Relaxed structures: amorphous Mg54Si37Ti9 oxide

A learned potential made each cell by melting and quenching, and set its density. DFT then relaxed only the atoms.

A cell of the glass (Mg18O48Si12Ti3), relaxed in r2SCAN:
81
Lattice="9.9714 0 0 0 9.9714 0 0 0 9.9714" pbc="T T T"
O 1.914 1.033 0.195
O 7.072 6.5 0.246
Mg 8.06 4.581 0.309
O 2.888 6.298 0.352
O 4.559 1.489 0.655
Mg 3.392 8.276 0.715
O 2.727 3.408 0.767
Mg 6.191 0.464 1.03
Mg 0.414 9.853 1.034
Si 3.058 1.85 1.076
O 1.258 8.097 1.061
O 5.42 8.482 1.067
O 6.271 4.083 1.174
O 9.719 5.564 1.174
Si 6.561 7.424 1.504
Mg 3.045 4.978 1.806
O 7.869 8.308 1.866
O 7.495 0.823 2.564
O 6.184 6.301 2.621
O 2.861 1.665 2.664
Si 5.931 4.669 2.661
Si 0.123 5.061 2.721
O 3.079 9.02 2.834
O 9.754 3.528 2.872
Mg 1.388 7.882 3.019
O 4.365 4.486 3.13
O 1.67 5.617 3.053
Si 8.125 9.38 3.093
O 9.778 9.514 3.102
Mg 8.268 2.474 3.539
Si 3.25 0.424 3.668
O 6.672 3.729 3.769
O 9.208 5.975 3.756
O 4.662 0.855 4.343
Mg 4.887 2.837 4.373
O 7.394 8.751 4.389
O 2.096 0.67 4.822
O 1.202 8.134 4.909
O 8.987 1.308 5.084
Mg 2.733 5.289 5.063
Ti 0.575 9.798 5.18
Si 9.364 5.779 5.365
O 3.56 3.576 5.726
O 6.392 6.144 5.769
O 0.947 5.483 5.855
O 8.719 4.424 5.966
Ti 7.019 7.739 5.968
O 6.588 2.244 6.052
O 8.937 7.18 6.062
Mg 5.37 0.468 6.208
Si 7.969 1.394 6.35
Mg 6.857 4.287 6.396
O 5.132 8.494 6.511
Mg 1.12 7.393 6.763
O 3.07 6.69 6.866
O 7.511 9.9 6.852
O 0.648 9.596 7.008
Mg 0.323 3.938 7.116
O 3.894 1.267 7.222
Si 3.373 2.792 7.165
Si 4.14 7.747 7.545
O 8.774 2.133 7.595
O 1.782 2.624 7.629
O 7.325 7.6 7.936
Mg 2.254 0.406 8.088
Mg 8.911 8.876 8.063
O 4.187 3.698 8.265
O 7.015 4.822 8.383
O 4.988 6.623 8.479
Mg 3.231 5.379 8.588
O 0.26 7.452 8.601
O 3.328 8.707 8.577
Si 6.602 6.369 8.652
O 1.202 4.971 8.766
Si 8.488 1.731 9.196
O 9.137 0.28 9.541
O 6.919 1.675 9.528
Mg 5.47 3.002 9.628
Mg 1.197 3.15 9.58
O 9.231 2.984 9.909
Ti 0.939 6.54 9.944

A cell of the glass (Mg17O47Si12Ti3), relaxed in r2SCAN:
79
Lattice="9.9 0 0 0 9.9 0 0 0 9.9" pbc="T T T"
O 0.473 4.989 0.076
Mg 1.499 3.289 0.272
O 1.981 7.242 0.289
O 9.573 2.232 0.446
O 3.111 2.106 0.548
Si 8.025 2.857 0.461
O 0.243 9.554 0.75
Si 6.3 0.349 1.111
O 5.545 6.581 1.129
Mg 3.69 7.205 1.185
O 7.033 1.831 1.258
O 7.925 4.219 1.327
O 7.302 9.062 1.389
Ti 9.352 5.416 1.538
O 9.029 7.119 1.529
Mg 1.24 8.356 1.793
Si 3.397 2.576 2.048
O 3.11 8.764 2.168
O 5.257 0.392 2.341
O 4.813 3.24 2.361
O 2.068 3.516 2.358
Mg 5.163 5.163 2.378
O 3.261 5.728 2.516
Mg 8.486 8.814 2.889
O 3.059 1.332 3.143
O 0.356 5.141 3.117
Si 3.896 9.791 3.084
Mg 6.489 2.827 3.44
Si 2.044 5.127 3.439
O 0.347 8.45 3.545
O 6.382 4.861 3.91
O 8.379 2.823 4.171
O 7.859 0.158 4.324
Mg 1.849 2.256 4.415
O 1.936 6.569 4.414
O 4.244 9.212 4.532
O 2.271 4.143 4.749
O 5.524 1.84 4.92
Si 0.715 7.607 4.882
Si 8.674 1.436 5.004
Mg 8.872 4.719 4.98
Mg 6.012 9.823 5.217
O 0.397 1.293 5.256
Si 5.861 5.327 5.38
O 9.299 6.796 5.436
Mg 3.409 7.584 5.403
O 5.14 6.727 5.451
O 1.61 8.493 5.916
O 4.809 4.165 5.982
O 3.045 2.094 6.115
Si 4.628 2.52 6.054
O 7.202 5.151 6.364
O 8.041 1.638 6.486
O 0.174 4.141 6.558
Ti 1.983 4.334 6.713
Mg 1.755 0.322 6.755
O 5.88 9.392 7.143
Mg 8.254 6.729 7.163
O 2.199 6.025 7.302
Mg 9.401 2.577 7.499
O 5.228 2.28 7.574
Mg 6.264 4.008 7.821
Mg 6.893 1.063 7.939
O 3.385 0.007 8.014
O 0.762 1.175 8.294
O 2.225 3.499 8.295
Si 4.803 9.24 8.348
O 9.695 7.348 8.404
Mg 3.464 1.93 8.557
O 7.706 3.015 8.783
O 7.176 7.019 8.833
O 5.248 5.137 8.886
Ti 1.206 6.421 8.852
O 8.313 0.231 8.992
O 4.633 7.758 8.996
Si 5.744 6.545 9.407
Si 9.746 0.706 9.548
O 5.547 0.302 9.551
Mg 8.426 8.232 9.816

A cell of the glass (Mg18O48Si12Ti3), relaxed in r2SCAN:
81
Lattice="9.9714 0 0 0 9.9714 0 0 0 9.9714" pbc="T T T"
O 0.243 9.065 0.019
Si 7.026 4.537 0.119
O 5.749 8.716 0.254
O 8.039 0.331 0.397
O 2.849 3.46 0.607
O 0.309 1.771 0.75
O 5.594 4.171 0.891
Mg 4.737 2.205 1.121
O 3.237 0.617 1.297
O 8.219 4.513 1.257
O 2.786 5.673 1.813
Mg 6.603 9.62 1.751
Mg 9.476 3.078 1.94
Si 2.646 4.035 2.122
O 0.432 7 2.084
Mg 9.797 8.883 2.099
O 6.172 1.519 2.382
Mg 8.613 6.109 2.407
O 2.765 8.252 2.5
Si 1.944 6.87 2.61
O 8.024 8.213 2.642
Si 2.659 9.915 2.652
O 1.268 3.682 2.925
Mg 5.748 4.483 2.875
O 1.076 0.156 2.993
O 3.934 3.546 3.014
O 8.715 1.759 3.198
O 5.556 8.645 3.225
O 6.671 6.14 3.296
Si 7.158 1.76 3.633
Si 6.788 7.718 3.63
O 3.539 0.612 3.835
O 9.108 4.956 4.024
O 6.919 3.351 4.134
O 1.823 6.328 4.154
Mg 0.254 1.343 4.428
Mg 3.278 2.415 4.584
O 6.794 0.669 4.784
Mg 4.982 9.705 4.764
Ti 0.929 4.926 4.852
Si 8.117 4.12 5.076
O 7.069 7.991 5.241
O 9.35 0.018 5.518
O 2.41 3.993 5.503
O 9.19 3.046 5.689
O 1.892 1.201 5.861
O 7.322 4.925 6.175
Ti 7.825 9.599 6.244
O 4.309 2.128 6.327
O 4.423 6.216 6.261
O 0.374 5.612 6.438
Mg 6.424 6.577 6.48
O 3.958 9.461 6.558
Si 3.244 0.961 6.797
Ti 3.655 4.703 6.803
Mg 0.697 0.071 6.975
O 7.249 0.997 7.329
Mg 3.366 7.626 7.356
Mg 8.824 2.819 7.702
O 8.939 8.665 7.72
O 1.558 8.397 7.776
Mg 5.777 2.486 7.933
O 6.306 8.021 7.855
Si 0.778 5.326 7.996
O 2.419 5.491 8.015
O 4.625 4.098 8.14
O 2.713 1.05 8.335
O 9.831 1.203 8.351
O 0.434 3.849 8.482
Si 0.192 8.086 8.603
O 7.339 3.544 8.858
O 0.125 6.496 8.944
Mg 6.723 9.967 8.939
O 4.233 6.965 9.126
Mg 1.591 2.416 9.332
Si 5.786 7.406 9.268
O 5.305 1.296 9.407
Mg 3.9 9.962 9.607
Mg 3.876 5.08 9.733
O 6.755 6.143 9.696
Si 9.518 0.656 9.846

A cell of the glass (Mg17O47Si12Ti3), relaxed in r2SCAN:
79
Lattice="9.9 0 0 0 9.9 0 0 0 9.9" pbc="T T T"
O 6.66 5.982 0.003
Si 1.985 6.356 0.347
O 4.749 8.83 0.32
O 3.334 5.425 0.428
O 0.653 5.403 0.465
O 7.161 3.396 0.651
Si 3.706 3.853 0.833
Mg 6.622 7.974 0.78
Mg 1.486 1.657 0.86
O 0.177 0.304 1.275
O 7.632 1.013 1.48
O 1.751 7.534 1.461
O 2.437 3.195 1.554
Ti 6.686 5.197 1.569
O 4.999 3.958 1.829
O 8.356 8.327 1.78
Mg 3.497 8.53 1.865
Ti 6.394 2.408 2.085
Si 8.746 9.859 2.086
Mg 9.744 6.719 2.192
O 5.847 6.751 2.317
O 8.262 5.415 2.384
O 2.707 0.398 2.505
O 5.142 1.211 2.693
Mg 1.805 3.554 3.346
O 1.052 5.308 3.321
Si 3.72 1.147 3.493
O 6.805 3.367 3.502
O 3.963 7.794 3.634
O 0.091 2.641 3.681
O 8.818 0.263 3.752
Si 5.444 7.167 3.843
Mg 8.673 4.171 3.864
O 0.053 7.558 4.047
O 3.41 2.639 4.066
Si 0.658 6.163 4.64
O 6.529 8.046 4.57
Si 9.417 1.529 4.684
Mg 5.033 3.613 4.661
O 5.289 5.742 4.747
Mg 8.366 8.42 4.848
O 3.882 0.237 4.916
Mg 2.689 8.29 4.997
O 9.373 5.28 5.334
O 8.178 2.31 5.461
O 1.938 6.519 5.54
O 0.49 0.952 5.81
O 5.628 1.904 5.967
Si 4.313 0.924 6.351
Si 5.17 5.646 6.424
O 4.257 4.315 6.475
O 7.601 0.122 6.615
Si 7.174 1.691 6.601
O 8.729 7.783 6.729
O 2.167 8.947 6.774
O 2.985 1.703 6.901
Mg 8.467 5.895 6.887
O 6.616 5.321 7.035
O 4.409 6.875 7.147
Ti 1.448 0.447 7.375
Mg 2.432 6.378 7.353
O 4.807 0.046 7.585
Si 8.286 8.972 7.713
Mg 3.194 3.406 7.772
O 7.304 2.352 8.049
O 1.693 4.562 8.112
Mg 5.243 8.213 8.331
O 8.931 4.807 8.391
O 9.616 9.696 8.369
Mg 7.052 4.322 8.715
O 7.179 8.568 8.805
O 1.868 7.276 8.93
Si 0.391 4.341 9.084
O 2.144 0.514 9.226
Mg 4.106 0.665 9.368
O 4.083 2.873 9.467
O 0.249 2.81 9.611
Mg 8.391 1.947 9.702
Mg 0.975 8.9 9.839

A cell of the glass (Mg18O48Si12Ti3), relaxed in r2SCAN:
81
Lattice="9.9714 0 0 0 9.9714 0 0 0 9.9714" pbc="T T T"
Si 0.665 0.564 0.179
O 1.049 2.215 0.171
Mg 7.338 0.778 0.548
O 3.815 2.999 0.746
O 9.205 0.405 0.909
Si 9.621 6.004 0.931
O 4.603 7.899 0.929
O 2.958 5.754 0.973
Mg 2.312 7.755 1.024
O 1.79 9.742 1.038
O 0.37 7.406 1.178
Si 5.099 9.405 1.299
O 6.306 2.275 1.385
Mg 2.081 3.874 1.385
O 8.022 6.196 1.415
O 5.593 4.895 1.458
Si 5.144 3.367 1.607
O 0.311 4.753 1.676
O 6.567 9.541 1.982
Mg 9.582 8.937 2.158
O 4.193 0.352 2.268
Mg 4.592 6.427 2.297
Si 7.697 6.641 3.001
O 2.819 7.777 2.992
Mg 2.482 9.881 3.013
Mg 5.76 1.213 3.174
O 4.769 3.16 3.26
O 6.182 7.002 3.346
O 2.133 3.568 3.365
O 8.507 7.997 3.425
Mg 0.312 4.537 3.637
O 0.581 9.654 3.62
O 3.685 5.546 3.98
O 8.47 5.619 3.985
O 7.464 0.924 4.128
Si 3.517 3.885 4.11
Mg 6.902 8.92 4.199
O 9.095 3.161 4.336
Si 2.609 6.816 4.272
O 1.149 6.212 4.546
O 5.098 9.636 4.902
O 2.262 0.753 5.033
Si 8.431 1.872 4.958
Si 0.821 0.052 5.146
Mg 9.494 7.226 5.191
Mg 7.784 4.501 5.358
O 3.184 7.66 5.545
O 3.738 3.436 5.644
O 9.537 0.969 5.795
Si 4.326 8.756 6.002
O 7.454 2.617 6.103
O 7.914 8.264 6.137
O 0.65 8.749 6.178
Mg 3.509 1.526 6.274
O 6.262 5.343 6.267
O 8.764 5.743 6.786
O 5.322 7.867 6.909
Ti 6.939 6.923 6.994
Mg 4.772 4.396 7.08
O 3.615 9.657 7.163
Mg 8.975 9.67 7.355
O 9.788 3.491 7.676
Mg 1.932 8.745 7.724
O 2.674 2.015 7.95
Ti 7.096 2.512 7.889
O 5.322 2.583 7.917
Si 8.976 4.841 8.111
O 7.734 0.978 8.483
Ti 1.397 3.032 8.527
O 0.591 9.945 8.627
O 7.558 4.211 8.71
O 4.647 5.518 8.745
O 2.166 4.648 8.765
O 6.899 7.153 8.769
O 2.77 7.364 8.909
Mg 4.957 8.133 8.85
Mg 4.174 1.671 9.293
O 9.594 5.718 9.296
Si 3.173 5.816 9.335
O 5.22 0.053 9.737
Mg 6.498 5.575 9.864

A cell of the glass (Mg18O48Si12Ti3), relaxed in r2SCAN:
81
Lattice="9.9714 0 0 0 9.9714 0 0 0 9.9714" pbc="T T T"
O 1.801 3.867 0.153
O 2.832 7.104 0.323
Ti 5.369 1.869 0.37
O 5.34 6.4 0.404
O 4.933 3.751 0.478
O 8.07 7.583 0.49
O 7.4 4.681 0.677
Mg 9.068 5.816 0.72
O 8.561 0.325 0.852
Si 5.866 4.976 1.059
Mg 0.441 0.62 1.236
O 0.572 7.076 1.236
Si 1.32 3.709 1.744
O 4.467 0.988 1.906
O 9.777 4.251 1.899
O 6.8 1.986 2.054
O 1.428 2.123 2.066
Ti 8.452 8.409 2.122
Mg 2.206 6.644 2.301
Mg 7.968 3.58 2.43
O 2.394 4.63 2.535
O 5.762 5.009 2.678
O 6.647 8.921 2.79
Ti 5.999 0.666 2.888
O 9.751 9.447 2.886
Mg 2.886 1.441 3.068
O 8.257 6.858 3.131
O 3.958 6.868 3.469
Mg 6.164 6.924 3.523
Mg 4.022 4.672 3.617
O 2.293 0.043 4.188
O 1.505 6.948 4.207
O 8.089 3.258 4.347
Mg 9.629 6.366 4.443
O 3.393 2.781 4.507
O 5.543 1.344 4.56
Mg 0.142 0.317 4.706
Si 3.006 6.89 4.811
O 0.497 2.261 5.143
O 6.127 6.45 5.449
O 8.298 0.105 5.537
Si 4.411 2.024 5.541
Si 9.287 3.324 5.453
O 0.21 4.722 5.539
O 3.32 5.394 5.461
Mg 1.929 3.698 5.651
Si 2.577 9.618 5.706
Mg 7.017 2.147 5.806
O 3.306 8.149 5.816
O 8.773 6.728 6.168
O 3.656 0.783 6.361
O 5.157 3.163 6.403
O 1.198 9.708 6.502
Si 7.24 6.684 6.603
Mg 4.987 5.2 6.675
O 8.43 3.075 6.823
Si 7.558 9.698 6.884
O 6.273 0.67 7.02
Mg 0.132 5.845 7.326
O 7.054 8.182 7.321
O 1.86 3.548 7.642
O 6.837 5.581 7.735
Mg 4.753 0.062 8.097
O 8.486 0.099 8.227
Mg 0.546 0.185 8.258
O 3.929 5.49 8.352
Mg 7.755 3.94 8.516
O 0.86 7.172 8.461
O 4.625 8.115 8.622
O 9.615 4.582 8.835
Si 0.789 3.397 8.864
Mg 3.461 3.661 8.949
O 4.136 1.714 9.098
O 0.311 1.911 9.193
Si 4.09 6.772 9.301
O 7.122 2.25 9.383
Mg 6.523 7.947 9.398
Si 7.711 0.733 9.557
O 6.217 0.02 9.746
Si 1.293 7.715 9.88
O 1.296 9.333 9.91
